Relaxed surfaces of Ti3SiO (Cmcm)

Miller indices refer to the conventional cell with roughly a = 3.2 Å, b = 10.3 Å, c = 8.0 Å. A slab's termination, or an adsorbate's site, needn't be the most stable one. Unless it was free, the lattice is the bulk crystal's, which may come from another functional.

A (130) slab (8 O, 8 Si and 24 Ti atoms), relaxed in RPBE:
40
Lattice="7.1024 0 0 0 8.0304 0 0 0 22.8358" pbc="T T F"
Si 2.076 6.023 7.236
O 4.961 0.033 7.814
O 4.961 3.982 7.814
Ti 7.065 4.479 7.758
Ti 4.61 6.023 7.754
Ti 7.065 7.567 7.758
Si 0.869 2.008 8.047
Ti 2.906 0.381 8.175
Ti 2.906 3.635 8.175
Ti 5.388 2.008 8.319
Si 6.921 6.023 9.71
Ti 2.392 6.023 9.861
Ti 4.922 4.402 10.069
Ti 4.922 7.643 10.069
O 2.787 0.012 10.256
O 2.787 4.004 10.256
Ti 0.669 0.441 10.382
Ti 0.669 3.574 10.382
Ti 3.222 2.008 10.613
Si 5.776 2.008 10.791
Si 4.777 6.023 12.044
Ti 0.229 6.023 12.223
Ti 2.782 4.456 12.454
Ti 2.782 7.59 12.454
O 0.664 4.027 12.58
O 0.664 8.019 12.58
Ti 5.631 0.387 12.766
Ti 5.631 3.628 12.766
Ti 1.059 2.008 12.975
Si 3.633 2.008 13.126
Ti 5.166 6.023 14.517
Ti 0.545 4.396 14.661
Ti 0.545 7.65 14.661
Si 2.582 6.023 14.789
O 5.592 4.049 15.021
O 5.592 7.997 15.021
Ti 3.488 0.464 15.078
Ti 5.943 2.008 15.082
Ti 3.488 3.552 15.078
Si 1.375 2.008 15.6

A (130) slab with H added as an adsorbate (1 H, 8 O, 8 Si and 24 Ti atoms), relaxed in RPBE with the first 20 atoms held:
41
Lattice="7.1024 0 0 0 8.0304 0 0 0 22.8358" pbc="T T F"
Si 2.076 6.023 5.986
Ti 7.065 4.479 6.508
Ti 4.61 6.023 6.504
Ti 7.065 7.567 6.508
O 4.961 0.033 6.564
O 4.961 3.982 6.564
Si 0.869 2.008 6.797
Ti 2.906 0.381 6.925
Ti 2.906 3.635 6.925
Ti 5.388 2.008 7.069
Si 6.921 6.023 8.46
Ti 2.392 6.023 8.611
Ti 4.922 4.402 8.819
Ti 4.922 7.643 8.819
O 2.787 0.012 9.006
O 2.787 4.004 9.006
Ti 0.669 0.441 9.132
Ti 0.669 3.574 9.132
Ti 3.222 2.008 9.363
Si 5.776 2.008 9.541
Si 4.775 6.023 10.79
Ti 0.231 6.023 10.971
Ti 2.782 4.453 11.198
Ti 2.782 7.593 11.198
O 0.652 4.026 11.331
O 0.652 8.02 11.331
Ti 5.614 0.395 11.522
Ti 5.614 3.621 11.522
Ti 1.05 2.008 11.702
Si 3.611 2.008 11.871
Ti 5.143 6.023 13.256
Ti 0.544 4.381 13.408
Ti 0.544 7.665 13.408
Si 2.562 6.023 13.529
O 5.597 4.072 13.753
O 5.597 7.973 13.753
Ti 3.474 0.477 13.856
Ti 5.914 2.008 13.867
Ti 3.474 3.538 13.856
Si 1.32 2.008 14.329
H 4.23 2.008 14.856

A (130) slab with H added as an adsorbate (1 H, 8 O, 8 Si and 24 Ti atoms), relaxed in RPBE with the first 20 atoms held:
41
Lattice="7.1024 0 0 0 8.0304 0 0 0 22.8358" pbc="T T F"
Si 2.076 6.023 5.986
Ti 7.065 4.479 6.508
Ti 4.61 6.023 6.504
Ti 7.065 7.567 6.508
O 4.961 0.033 6.564
O 4.961 3.982 6.564
Si 0.869 2.008 6.797
Ti 2.906 0.381 6.925
Ti 2.906 3.635 6.925
Ti 5.388 2.008 7.069
Si 6.921 6.023 8.46
Ti 2.392 6.023 8.611
Ti 4.922 4.402 8.819
Ti 4.922 7.643 8.819
O 2.787 0.012 9.006
O 2.787 4.004 9.006
Ti 0.669 0.441 9.132
Ti 0.669 3.574 9.132
Ti 3.222 2.008 9.363
Si 5.776 2.008 9.541
Si 4.776 6.023 10.821
Ti 0.224 6.023 10.966
Ti 2.778 4.448 11.192
Ti 2.778 7.598 11.192
O 0.67 4.032 11.343
O 0.67 8.013 11.343
Ti 5.634 0.396 11.522
Ti 5.634 3.619 11.522
Ti 1.058 2.007 11.713
Si 3.617 2.007 11.852
Ti 5.233 6.022 13.316
Ti 0.573 4.451 13.432
Ti 0.573 7.593 13.432
Si 2.648 6.022 13.515
O 5.575 0.034 13.741
O 5.575 3.981 13.741
Ti 3.503 0.469 13.808
Ti 3.503 3.544 13.808
Ti 5.996 2.007 13.857
Si 1.402 2.007 14.348
H 6.96 6.022 14.289
